Relaxed structures from a DFT study of the reaction Sn (adatom) + Sb (top layer) → Sn (top layer) + Sb (adatom) (incorporation of an adatom) on clean Si(001)-2×1, with its top layer of Sb

They can include metastable forms, forms that only their symmetry keeps from distorting, and reference structures, such as a clean host or a free molecule. Many lattices were held, and may come from another functional. Learned potentials proposed many of the starting structures, and made any amorphous part.

A slab (32 H, 16 Sb, 96 Si and 1 Sn atoms), relaxed in r2SCAN+rVV10 with the first 64 atoms held:
145
Lattice="15.3748 0 0 0 15.3748 0 0 0 25" pbc="T T F"
H 1.922 0.789 6
H 5.766 0.789 6
H 9.609 0.789 6
H 13.453 0.789 6
H 1.922 3.055 6
H 5.766 3.055 6
H 9.609 3.055 6
H 13.453 3.055 6
H 1.922 4.633 6
H 5.766 4.633 6
H 9.609 4.633 6
H 13.453 4.633 6
H 1.922 6.899 6
H 5.766 6.899 6
H 9.609 6.899 6
H 13.453 6.899 6
H 1.922 8.476 6
H 5.766 8.476 6
H 9.609 8.476 6
H 13.453 8.476 6
H 1.922 10.742 6
H 5.766 10.742 6
H 9.609 10.742 6
H 13.453 10.742 6
H 1.922 12.32 6
H 5.766 12.32 6
H 9.609 12.32 6
H 13.453 12.32 6
H 1.922 14.586 6
H 5.766 14.586 6
H 9.609 14.586 6
H 13.453 14.586 6
Si 1.922 1.922 6.968
Si 5.766 1.922 6.968
Si 9.609 1.922 6.968
Si 13.453 1.922 6.968
Si 1.922 5.766 6.968
Si 5.766 5.766 6.968
Si 9.609 5.766 6.968
Si 13.453 5.766 6.968
Si 1.922 9.609 6.968
Si 5.766 9.609 6.968
Si 9.609 9.609 6.968
Si 13.453 9.609 6.968
Si 1.922 13.453 6.968
Si 5.766 13.453 6.968
Si 9.609 13.453 6.968
Si 13.453 13.453 6.968
Si 0 1.922 8.327
Si 3.844 1.922 8.327
Si 7.687 1.922 8.327
Si 11.531 1.922 8.327
Si 0 5.766 8.327
Si 3.844 5.766 8.327
Si 7.687 5.766 8.327
Si 11.531 5.766 8.327
Si 0 9.609 8.327
Si 3.844 9.609 8.327
Si 7.687 9.609 8.327
Si 11.531 9.609 8.327
Si 0 13.453 8.327
Si 3.844 13.453 8.327
Si 7.687 13.453 8.327
Si 11.531 13.453 8.327
Si 3.861 0.004 9.676
Si 3.888 3.849 9.696
Si 7.662 3.847 9.695
Si 11.543 3.85 9.698
Si 15.359 3.836 9.671
Si 3.858 7.674 9.666
Si 7.672 7.687 9.688
Si 11.539 7.687 9.696
Si 15.356 7.681 9.667
Si 3.863 11.537 9.669
Si 7.661 11.533 9.678
Si 11.579 11.54 9.665
Si 15.357 11.537 9.672
Si 7.668 15.371 9.694
Si 11.539 15.369 9.698
Si 15.337 15.371 9.685
Si 9.633 11.562 10.933
Si 1.929 3.839 10.966
Si 9.591 3.873 11.017
Si 1.921 7.684 10.964
Si 9.598 7.728 11.028
Si 1.923 11.53 10.964
Si 9.6 15.349 11.026
Si 1.915 15.37 10.966
Si 5.755 0.019 11.092
Si 13.467 3.812 11.084
Si 5.786 3.859 11.147
Si 5.751 7.646 11.067
Si 13.466 7.662 11.074
Si 5.75 11.542 11.084
Si 13.471 11.537 11.089
Si 13.439 15.358 11.115
Si 1.922 1.917 12.284
Si 9.605 1.924 12.311
Si 1.932 5.761 12.282
Si 1.929 9.607 12.283
Si 9.643 9.707 12.305
Si 1.905 13.448 12.287
Si 9.588 5.811 12.379
Si 5.721 9.571 12.39
Si 13.51 9.593 12.428
Si 9.595 13.399 12.36
Si 5.765 1.922 12.522
Si 13.454 1.905 12.507
Si 13.493 5.726 12.454
Si 13.427 13.437 12.519
Si 5.738 13.479 12.473
Si 5.792 5.791 12.568
Si 7.708 9.694 13.592
Si 0.109 1.912 13.735
Si 3.73 1.917 13.742
Si 11.5 5.7 13.696
Si 0.117 5.758 13.726
Si 3.735 5.767 13.746
Si 0.111 9.606 13.72
Si 3.752 9.601 13.717
Si 11.546 9.585 13.678
Si 0.087 13.441 13.734
Si 3.725 13.449 13.728
Si 7.793 1.917 13.764
Si 11.43 1.885 13.75
Si 11.42 13.363 13.811
Si 7.721 13.452 13.762
Si 7.792 5.798 13.922
Sb 11.467 7.636 15.346
Sn 8.608 7.976 15.294
Sb 7.077 11.493 15.314
Sb 0.438 3.839 15.421
Sb 3.394 3.84 15.43
Sb 11.13 3.821 15.433
Sb 0.431 7.686 15.414
Sb 3.395 7.695 15.42
Sb 0.402 11.519 15.416
Sb 3.399 11.52 15.414
Sb 11.083 15.336 15.449
Sb 0.437 15.363 15.424
Sb 3.394 15.364 15.426
Sb 8.171 3.803 15.503
Sb 11.673 11.378 15.496
Sb 8.133 15.359 15.454
Sb 9.206 10.477 16.911

A slab (32 H, 16 Sb, 96 Si and 1 Sn atoms), relaxed in r2SCAN+rVV10 with the first 64 atoms held:
145
Lattice="15.3748 0 0 0 15.3748 0 0 0 25" pbc="T T F"
H 1.922 0.789 6
H 5.766 0.789 6
H 9.609 0.789 6
H 13.453 0.789 6
H 1.922 3.055 6
H 5.766 3.055 6
H 9.609 3.055 6
H 13.453 3.055 6
H 1.922 4.633 6
H 5.766 4.633 6
H 9.609 4.633 6
H 13.453 4.633 6
H 1.922 6.899 6
H 5.766 6.899 6
H 9.609 6.899 6
H 13.453 6.899 6
H 1.922 8.476 6
H 5.766 8.476 6
H 9.609 8.476 6
H 13.453 8.476 6
H 1.922 10.742 6
H 5.766 10.742 6
H 9.609 10.742 6
H 13.453 10.742 6
H 1.922 12.32 6
H 5.766 12.32 6
H 9.609 12.32 6
H 13.453 12.32 6
H 1.922 14.586 6
H 5.766 14.586 6
H 9.609 14.586 6
H 13.453 14.586 6
Si 1.922 1.922 6.968
Si 5.766 1.922 6.968
Si 9.609 1.922 6.968
Si 13.453 1.922 6.968
Si 1.922 5.766 6.968
Si 5.766 5.766 6.968
Si 9.609 5.766 6.968
Si 13.453 5.766 6.968
Si 1.922 9.609 6.968
Si 5.766 9.609 6.968
Si 9.609 9.609 6.968
Si 13.453 9.609 6.968
Si 1.922 13.453 6.968
Si 5.766 13.453 6.968
Si 9.609 13.453 6.968
Si 13.453 13.453 6.968
Si 0 1.922 8.327
Si 3.844 1.922 8.327
Si 7.687 1.922 8.327
Si 11.531 1.922 8.327
Si 0 5.766 8.327
Si 3.844 5.766 8.327
Si 7.687 5.766 8.327
Si 11.531 5.766 8.327
Si 0 9.609 8.327
Si 3.844 9.609 8.327
Si 7.687 9.609 8.327
Si 11.531 9.609 8.327
Si 0 13.453 8.327
Si 3.844 13.453 8.327
Si 7.687 13.453 8.327
Si 11.531 13.453 8.327
Si 3.874 0 9.684
Si 7.661 0 9.684
Si 11.561 0 9.683
Si 15.348 0 9.683
Si 3.854 3.84 9.674
Si 7.673 3.841 9.677
Si 11.548 3.844 9.684
Si 15.358 3.847 9.69
Si 3.873 7.687 9.684
Si 7.661 7.687 9.681
Si 11.555 7.687 9.683
Si 15.349 7.687 9.682
Si 3.854 11.536 9.673
Si 7.672 11.533 9.677
Si 11.549 11.53 9.685
Si 15.359 11.527 9.69
Si 1.923 0.002 10.969
Si 1.928 3.872 11.002
Si 9.606 3.86 10.993
Si 1.923 7.69 10.974
Si 9.606 7.685 10.974
Si 1.93 11.51 11.002
Si 9.606 11.511 10.993
Si 9.612 15.373 10.968
Si 5.768 0 11.115
Si 13.456 0 11.113
Si 5.76 3.8 11.059
Si 13.45 3.831 11.093
Si 5.771 7.687 11.107
Si 13.453 7.687 11.103
Si 13.452 11.543 11.093
Si 5.759 11.575 11.058
Si 1.925 1.928 12.291
Si 9.614 1.922 12.29
Si 1.931 5.806 12.344
Si 9.606 5.79 12.33
Si 1.935 9.577 12.34
Si 9.607 9.579 12.328
Si 9.615 13.449 12.29
Si 1.926 13.453 12.292
Si 5.768 5.702 12.431
Si 5.764 9.673 12.428
Si 5.771 1.92 12.508
Si 13.457 1.922 12.508
Si 13.446 5.746 12.475
Si 13.447 9.627 12.476
Si 5.771 13.455 12.508
Si 13.458 13.452 12.509
Si 0.111 1.933 13.743
Si 3.741 1.93 13.74
Si 7.802 1.919 13.741
Si 11.429 1.92 13.74
Si 7.737 5.703 13.723
Si 11.456 5.745 13.747
Si 0.064 5.758 13.739
Si 3.809 5.773 13.745
Si 0.07 9.639 13.734
Si 3.809 9.607 13.744
Si 11.458 9.607 13.745
Si 7.735 9.663 13.714
Si 7.803 13.448 13.741
Si 11.43 13.442 13.742
Si 0.112 13.452 13.743
Si 3.742 13.451 13.741
Sn 7.101 7.688 15.231
Sb 0.449 0.005 15.43
Sb 3.406 0.003 15.429
Sb 8.142 3.826 15.443
Sb 11.101 3.835 15.443
Sb 0.441 3.856 15.441
Sb 3.403 3.855 15.431
Sb 0.358 7.705 15.39
Sb 11.092 7.673 15.403
Sb 0.444 11.533 15.444
Sb 3.405 11.526 15.431
Sb 8.144 11.537 15.44
Sb 11.104 11.52 15.44
Sb 8.132 15.37 15.427
Sb 11.09 15.369 15.428
Sb 4.04 7.69 15.474
Sb 13.414 7.762 17.006

A slab (32 H, 16 Sb, 96 Si and 1 Sn atoms, net moment 2 μB), relaxed in r2SCAN+rVV10 with the first 64 atoms held:
145
Lattice="15.3748 0 0 0 15.3748 0 0 0 25" pbc="T T F"
H 1.922 0.789 6
H 5.766 0.789 6
H 9.609 0.789 6
H 13.453 0.789 6
H 1.922 3.055 6
H 5.766 3.055 6
H 9.609 3.055 6
H 13.453 3.055 6
H 1.922 4.633 6
H 5.766 4.633 6
H 9.609 4.633 6
H 13.453 4.633 6
H 1.922 6.899 6
H 5.766 6.899 6
H 9.609 6.899 6
H 13.453 6.899 6
H 1.922 8.476 6
H 5.766 8.476 6
H 9.609 8.476 6
H 13.453 8.476 6
H 1.922 10.742 6
H 5.766 10.742 6
H 9.609 10.742 6
H 13.453 10.742 6
H 1.922 12.32 6
H 5.766 12.32 6
H 9.609 12.32 6
H 13.453 12.32 6
H 1.922 14.586 6
H 5.766 14.586 6
H 9.609 14.586 6
H 13.453 14.586 6
Si 1.922 1.922 6.968
Si 5.766 1.922 6.968
Si 9.609 1.922 6.968
Si 13.453 1.922 6.968
Si 1.922 5.766 6.968
Si 5.766 5.766 6.968
Si 9.609 5.766 6.968
Si 13.453 5.766 6.968
Si 1.922 9.609 6.968
Si 5.766 9.609 6.968
Si 9.609 9.609 6.968
Si 13.453 9.609 6.968
Si 1.922 13.453 6.968
Si 5.766 13.453 6.968
Si 9.609 13.453 6.968
Si 13.453 13.453 6.968
Si 0 1.922 8.327
Si 3.844 1.922 8.327
Si 7.687 1.922 8.327
Si 11.531 1.922 8.327
Si 0 5.766 8.327
Si 3.844 5.766 8.327
Si 7.687 5.766 8.327
Si 11.531 5.766 8.327
Si 0 9.609 8.327
Si 3.844 9.609 8.327
Si 7.687 9.609 8.327
Si 11.531 9.609 8.327
Si 0 13.453 8.327
Si 3.844 13.453 8.327
Si 7.687 13.453 8.327
Si 11.531 13.453 8.327
Si 3.874 0 9.684
Si 7.659 0 9.684
Si 11.561 0 9.682
Si 15.348 0 9.682
Si 3.852 3.84 9.674
Si 7.673 3.84 9.674
Si 11.547 3.845 9.685
Si 15.361 3.848 9.692
Si 3.875 7.687 9.685
Si 7.659 7.687 9.681
Si 11.552 7.687 9.682
Si 15.352 7.687 9.682
Si 3.852 11.535 9.673
Si 7.672 11.535 9.674
Si 11.548 11.53 9.685
Si 15.36 11.526 9.692
Si 1.924 0 10.968
Si 9.611 0 10.967
Si 1.93 3.874 11.009
Si 9.604 3.864 10.994
Si 1.925 7.688 10.975
Si 9.604 7.687 10.975
Si 1.93 11.502 11.008
Si 9.604 11.512 10.993
Si 5.767 0 11.117
Si 13.456 -0.001 11.111
Si 5.761 3.799 11.053
Si 13.451 3.83 11.093
Si 5.771 7.687 11.11
Si 13.452 7.687 11.096
Si 13.451 11.543 11.094
Si 5.76 11.576 11.052
Si 1.926 1.925 12.292
Si 9.612 1.924 12.289
Si 9.596 5.794 12.333
Si 9.591 9.582 12.33
Si 1.926 13.45 12.291
Si 9.612 13.451 12.289
Si 5.77 5.693 12.423
Si 1.941 5.81 12.354
Si 1.942 9.566 12.352
Si 5.768 9.683 12.422
Si 5.77 1.923 12.506
Si 13.457 1.92 12.507
Si 13.449 5.749 12.469
Si 13.448 9.624 12.471
Si 5.77 13.453 12.506
Si 13.457 13.453 12.508
Si 0.111 1.922 13.741
Si 3.741 1.928 13.741
Si 7.801 1.922 13.74
Si 11.429 1.92 13.737
Si 7.726 5.718 13.728
Si 11.458 5.749 13.735
Si 0.062 5.751 13.737
Si 3.827 5.775 13.748
Si 0.064 9.622 13.736
Si 3.826 9.599 13.748
Si 11.452 9.624 13.732
Si 7.723 9.656 13.726
Si 3.741 13.447 13.741
Si 0.111 13.451 13.741
Si 7.801 13.452 13.74
Si 11.428 13.453 13.738
Sn 7.124 7.688 15.276
Sb 0.451 -0.001 15.432
Sb 3.409 0 15.429
Sb 8.126 -0.001 15.426
Sb 11.085 0 15.429
Sb 0.444 3.845 15.435
Sb 8.146 3.833 15.438
Sb 11.103 3.84 15.433
Sb 3.402 3.856 15.43
Sb 0.386 7.687 15.399
Sb 11.027 7.686 15.372
Sb 0.444 11.527 15.434
Sb 3.402 11.519 15.431
Sb 8.143 11.54 15.437
Sb 11.1 11.531 15.432
Sb 4.137 7.687 15.472
Sb 13.38 7.779 16.959

A slab (32 H, 16 Sb, 96 Si and 1 Sn atoms), relaxed in r2SCAN+rVV10 with the first 64 atoms held:
145
Lattice="15.3748 0 0 0 15.3748 0 0 0 25" pbc="T T F"
H 1.922 0.789 6
H 5.766 0.789 6
H 9.609 0.789 6
H 13.453 0.789 6
H 1.922 3.055 6
H 5.766 3.055 6
H 9.609 3.055 6
H 13.453 3.055 6
H 1.922 4.633 6
H 5.766 4.633 6
H 9.609 4.633 6
H 13.453 4.633 6
H 1.922 6.899 6
H 5.766 6.899 6
H 9.609 6.899 6
H 13.453 6.899 6
H 1.922 8.476 6
H 5.766 8.476 6
H 9.609 8.476 6
H 13.453 8.476 6
H 1.922 10.742 6
H 5.766 10.742 6
H 9.609 10.742 6
H 13.453 10.742 6
H 1.922 12.32 6
H 5.766 12.32 6
H 9.609 12.32 6
H 13.453 12.32 6
H 1.922 14.586 6
H 5.766 14.586 6
H 9.609 14.586 6
H 13.453 14.586 6
Si 1.922 1.922 6.968
Si 5.766 1.922 6.968
Si 9.609 1.922 6.968
Si 13.453 1.922 6.968
Si 1.922 5.766 6.968
Si 5.766 5.766 6.968
Si 9.609 5.766 6.968
Si 13.453 5.766 6.968
Si 1.922 9.609 6.968
Si 5.766 9.609 6.968
Si 9.609 9.609 6.968
Si 13.453 9.609 6.968
Si 1.922 13.453 6.968
Si 5.766 13.453 6.968
Si 9.609 13.453 6.968
Si 13.453 13.453 6.968
Si 0 1.922 8.327
Si 3.844 1.922 8.327
Si 7.687 1.922 8.327
Si 11.531 1.922 8.327
Si 0 5.766 8.327
Si 3.844 5.766 8.327
Si 7.687 5.766 8.327
Si 11.531 5.766 8.327
Si 0 9.609 8.327
Si 3.844 9.609 8.327
Si 7.687 9.609 8.327
Si 11.531 9.609 8.327
Si 0 13.453 8.327
Si 3.844 13.453 8.327
Si 7.687 13.453 8.327
Si 11.531 13.453 8.327
Si 3.866 0.001 9.683
Si 7.658 0.002 9.688
Si 11.549 0.004 9.691
Si 15.344 0 9.683
Si 3.862 3.838 9.673
Si 7.664 3.84 9.676
Si 11.579 3.832 9.668
Si 15.355 3.843 9.682
Si 3.866 7.693 9.677
Si 7.664 7.69 9.68
Si 11.571 7.699 9.674
Si 15.351 7.688 9.683
Si 3.867 11.531 9.684
Si 7.659 11.529 9.691
Si 11.544 11.527 9.695
Si 15.342 11.53 9.684
Si 9.632 3.822 10.934
Si 1.918 0.002 10.971
Si 9.599 0.007 10.994
Si 1.926 3.849 10.974
Si 1.925 7.683 10.973
Si 9.625 7.716 10.951
Si 1.918 11.527 10.971
Si 9.595 11.513 11.003
Si 5.757 3.835 11.083
Si 13.462 3.843 11.107
Si 5.761 7.701 11.094
Si 13.458 7.691 11.11
Si 5.76 11.533 11.115
Si 13.446 11.527 11.114
Si 5.761 15.37 11.113
Si 13.448 15.373 11.112
Si 9.704 5.76 12.187
Si 1.914 1.926 12.291
Si 9.599 1.944 12.324
Si 1.947 5.766 12.304
Si 1.911 9.604 12.294
Si 1.917 13.452 12.286
Si 9.603 13.452 12.304
Si 5.747 5.76 12.443
Si 9.576 9.591 12.354
Si 5.729 1.926 12.502
Si 13.453 1.921 12.505
Si 13.477 5.766 12.498
Si 5.747 9.613 12.516
Si 13.44 9.608 12.518
Si 5.757 13.454 12.517
Si 13.45 13.451 12.509
Si 7.833 5.812 13.5
Si 0.101 1.928 13.744
Si 0.122 5.767 13.738
Si 11.458 5.783 13.726
Si 0.097 9.6 13.746
Si 3.724 9.601 13.748
Si 11.423 13.448 13.747
Si 0.104 13.451 13.739
Si 3.725 13.452 13.743
Si 3.718 1.932 13.755
Si 7.742 1.867 13.757
Si 11.434 1.929 13.758
Si 3.772 5.764 13.756
Si 7.733 9.636 13.81
Si 11.422 9.584 13.775
Si 7.786 13.463 13.752
Sb 8.187 3.979 15.216
Sn 8.214 7.571 15.303
Sb 0.433 0.001 15.428
Sb 3.39 -0.001 15.434
Sb 11.095 0 15.439
Sb 0.434 3.849 15.431
Sb 11.152 3.869 15.442
Sb 0.446 7.681 15.437
Sb 0.435 11.529 15.429
Sb 3.391 11.528 15.431
Sb 11.088 11.528 15.444
Sb 3.423 3.857 15.456
Sb 3.434 7.676 15.45
Sb 11.168 7.657 15.48
Sb 8.128 11.566 15.467
Sb 8.134 15.367 15.468
Sb 6.801 5.736 16.964

A slab (32 H, 16 Sb, 96 Si and 1 Sn atoms), relaxed in r2SCAN+rVV10 with the first 64 atoms held:
145
Lattice="15.3748 0 0 0 15.3748 0 0 0 25" pbc="T T F"
H 1.922 0.789 6
H 5.766 0.789 6
H 9.609 0.789 6
H 13.453 0.789 6
H 1.922 3.055 6
H 5.766 3.055 6
H 9.609 3.055 6
H 13.453 3.055 6
H 1.922 4.633 6
H 5.766 4.633 6
H 9.609 4.633 6
H 13.453 4.633 6
H 1.922 6.899 6
H 5.766 6.899 6
H 9.609 6.899 6
H 13.453 6.899 6
H 1.922 8.476 6
H 5.766 8.476 6
H 9.609 8.476 6
H 13.453 8.476 6
H 1.922 10.742 6
H 5.766 10.742 6
H 9.609 10.742 6
H 13.453 10.742 6
H 1.922 12.32 6
H 5.766 12.32 6
H 9.609 12.32 6
H 13.453 12.32 6
H 1.922 14.586 6
H 5.766 14.586 6
H 9.609 14.586 6
H 13.453 14.586 6
Si 1.922 1.922 6.968
Si 5.766 1.922 6.968
Si 9.609 1.922 6.968
Si 13.453 1.922 6.968
Si 1.922 5.766 6.968
Si 5.766 5.766 6.968
Si 9.609 5.766 6.968
Si 13.453 5.766 6.968
Si 1.922 9.609 6.968
Si 5.766 9.609 6.968
Si 9.609 9.609 6.968
Si 13.453 9.609 6.968
Si 1.922 13.453 6.968
Si 5.766 13.453 6.968
Si 9.609 13.453 6.968
Si 13.453 13.453 6.968
Si 0 1.922 8.327
Si 3.844 1.922 8.327
Si 7.687 1.922 8.327
Si 11.531 1.922 8.327
Si 0 5.766 8.327
Si 3.844 5.766 8.327
Si 7.687 5.766 8.327
Si 11.531 5.766 8.327
Si 0 9.609 8.327
Si 3.844 9.609 8.327
Si 7.687 9.609 8.327
Si 11.531 9.609 8.327
Si 0 13.453 8.327
Si 3.844 13.453 8.327
Si 7.687 13.453 8.327
Si 11.531 13.453 8.327
Si 3.876 -0.001 9.683
Si 7.66 0.001 9.683
Si 11.564 -0.001 9.68
Si 3.841 3.842 9.682
Si 7.67 3.849 9.693
Si 15.347 3.837 9.668
Si 11.513 3.851 9.693
Si 3.871 7.684 9.685
Si 7.663 7.685 9.687
Si 11.548 7.682 9.691
Si 15.346 7.69 9.677
Si 0.006 11.534 9.674
Si 3.871 11.527 9.691
Si 7.688 11.53 9.686
Si 11.564 11.54 9.661
Si 15.351 15.373 9.68
Si 9.615 0.015 10.963
Si 13.437 3.802 11.047
Si 1.897 3.859 10.994
Si 1.919 7.686 10.968
Si 9.597 7.708 11.002
Si 1.931 11.495 11.01
Si 9.646 11.529 10.982
Si 13.469 11.576 11.042
Si 1.925 15.369 10.966
Si 5.752 3.806 11.07
Si 9.582 3.917 11.061
Si 5.77 7.674 11.109
Si 13.453 7.691 11.096
Si 5.785 11.535 11.089
Si 5.769 15.369 11.117
Si 13.459 15.369 11.105
Si 1.918 1.919 12.287
Si 9.614 1.935 12.295
Si 1.858 5.795 12.322
Si 9.653 9.618 12.331
Si 1.931 13.445 12.289
Si 9.625 13.463 12.282
Si 5.716 5.702 12.449
Si 13.434 5.702 12.404
Si 1.935 9.557 12.356
Si 13.48 9.683 12.405
Si 5.762 1.916 12.515
Si 13.458 1.913 12.487
Si 9.573 5.873 12.453
Si 5.807 9.623 12.47
Si 5.776 13.441 12.508
Si 13.465 13.451 12.498
Si 0.101 1.921 13.731
Si 3.728 1.925 13.744
Si 7.802 1.879 13.743
Si 11.442 1.924 13.728
Si 3.719 5.733 13.706
Si 15.363 5.766 13.724
Si 0.039 9.6 13.727
Si 3.823 9.625 13.733
Si 7.801 9.605 13.731
Si 11.551 9.615 13.728
Si 0.117 13.44 13.737
Si 3.745 13.447 13.74
Si 7.811 13.43 13.732
Si 11.438 13.449 13.733
Si 11.522 5.794 13.761
Si 7.616 5.672 13.871
Sb 11.103 -0.001 15.423
Sb 11.165 3.845 15.422
Sb 0.402 3.852 15.413
Sb 3.358 3.851 15.432
Sb 3.646 7.675 15.393
Sb 12.02 7.713 15.438
Sb 15.037 7.687 15.409
Sn 8.629 7.795 15.377
Sb 0.452 11.509 15.422
Sb 3.408 11.525 15.431
Sb 8.158 11.521 15.431
Sb 11.115 11.522 15.425
Sb 8.143 15.337 15.43
Sb 0.438 15.371 15.423
Sb 3.397 15.372 15.428
Sb 8.222 3.745 15.481
Sb 6.198 6.626 16.085

A slab (32 H, 16 Sb, 96 Si and 1 Sn atoms), relaxed in r2SCAN+rVV10 with the first 64 atoms held:
145
Lattice="15.3748 0 0 0 15.3748 0 0 0 25" pbc="T T F"
H 1.922 0.789 6
H 5.766 0.789 6
H 9.609 0.789 6
H 13.453 0.789 6
H 1.922 3.055 6
H 5.766 3.055 6
H 9.609 3.055 6
H 13.453 3.055 6
H 1.922 4.633 6
H 5.766 4.633 6
H 9.609 4.633 6
H 13.453 4.633 6
H 1.922 6.899 6
H 5.766 6.899 6
H 9.609 6.899 6
H 13.453 6.899 6
H 1.922 8.476 6
H 5.766 8.476 6
H 9.609 8.476 6
H 13.453 8.476 6
H 1.922 10.742 6
H 5.766 10.742 6
H 9.609 10.742 6
H 13.453 10.742 6
H 1.922 12.32 6
H 5.766 12.32 6
H 9.609 12.32 6
H 13.453 12.32 6
H 1.922 14.586 6
H 5.766 14.586 6
H 9.609 14.586 6
H 13.453 14.586 6
Si 1.922 1.922 6.968
Si 5.766 1.922 6.968
Si 9.609 1.922 6.968
Si 13.453 1.922 6.968
Si 1.922 5.766 6.968
Si 5.766 5.766 6.968
Si 9.609 5.766 6.968
Si 13.453 5.766 6.968
Si 1.922 9.609 6.968
Si 5.766 9.609 6.968
Si 9.609 9.609 6.968
Si 13.453 9.609 6.968
Si 1.922 13.453 6.968
Si 5.766 13.453 6.968
Si 9.609 13.453 6.968
Si 13.453 13.453 6.968
Si 0 1.922 8.327
Si 3.844 1.922 8.327
Si 7.687 1.922 8.327
Si 11.531 1.922 8.327
Si 0 5.766 8.327
Si 3.844 5.766 8.327
Si 7.687 5.766 8.327
Si 11.531 5.766 8.327
Si 0 9.609 8.327
Si 3.844 9.609 8.327
Si 7.687 9.609 8.327
Si 11.531 9.609 8.327
Si 0 13.453 8.327
Si 3.844 13.453 8.327
Si 7.687 13.453 8.327
Si 11.531 13.453 8.327
Si 11.543 0.004 9.677
Si 3.856 3.84 9.68
Si 7.654 3.846 9.691
Si 15.326 3.845 9.692
Si 11.535 3.851 9.702
Si 3.855 7.689 9.689
Si 7.677 7.687 9.681
Si 11.549 7.673 9.665
Si 15.36 7.679 9.673
Si 3.859 11.537 9.668
Si 7.672 11.534 9.676
Si 11.582 11.542 9.663
Si 15.351 11.532 9.683
Si 0.008 15.372 9.687
Si 3.862 15.368 9.697
Si 7.681 15.371 9.695
Si 9.642 11.569 10.938
Si 13.459 0.049 11.046
Si 1.906 3.823 10.969
Si 9.585 3.878 11.013
Si 1.908 7.699 11.005
Si 9.625 7.702 10.985
Si 1.924 11.518 10.975
Si 1.935 15.308 11.04
Si 9.622 15.359 11.021
Si 5.774 0.014 11.098
Si 5.747 3.833 11.103
Si 13.429 3.855 11.135
Si 13.448 7.638 11.051
Si 5.771 7.673 11.08
Si 5.755 11.549 11.063
Si 13.458 11.53 11.105
Si 9.707 9.669 12.243
Si 1.916 1.896 12.298
Si 9.604 1.935 12.306
Si 1.884 5.749 12.289
Si 1.899 9.635 12.341
Si 9.541 5.814 12.365
Si 13.456 9.531 12.414
Si 5.766 9.619 12.406
Si 1.955 13.356 12.404
Si 9.64 13.416 12.367
Si 13.472 13.528 12.407
Si 5.758 1.92 12.515
Si 13.445 1.922 12.511
Si 5.72 5.752 12.491
Si 13.402 5.783 12.536
Si 5.78 13.467 12.466
Si 7.817 9.712 13.539
Si 0.1 1.899 13.746
Si 3.729 1.876 13.749
Si 3.701 5.716 13.729
Si 0.074 5.764 13.747
Si 3.79 9.547 13.696
Si 0.015 9.603 13.732
Si 11.522 9.614 13.745
Si 0.029 13.433 13.735
Si 11.545 13.466 13.743
Si 7.785 1.933 13.751
Si 11.419 1.937 13.755
Si 7.677 5.766 13.803
Si 11.368 5.84 13.808
Si 3.852 13.361 13.811
Si 7.755 13.474 13.76
Sn 7.974 7.888 15.294
Sb 8.361 11.497 15.299
Sb 8.127 0.012 15.443
Sb 11.087 0 15.437
Sb 0.422 3.829 15.431
Sb 3.38 3.805 15.434
Sb 0.436 7.692 15.426
Sb 3.394 7.651 15.404
Sb 11.995 11.539 15.42
Sb 14.999 11.52 15.416
Sb 0.449 15.339 15.431
Sb 3.406 15.322 15.447
Sb 8.11 3.841 15.463
Sb 11.069 3.866 15.45
Sb 11.012 7.787 15.513
Sb 3.821 11.342 15.499
Sb 6.284 10.106 16.7
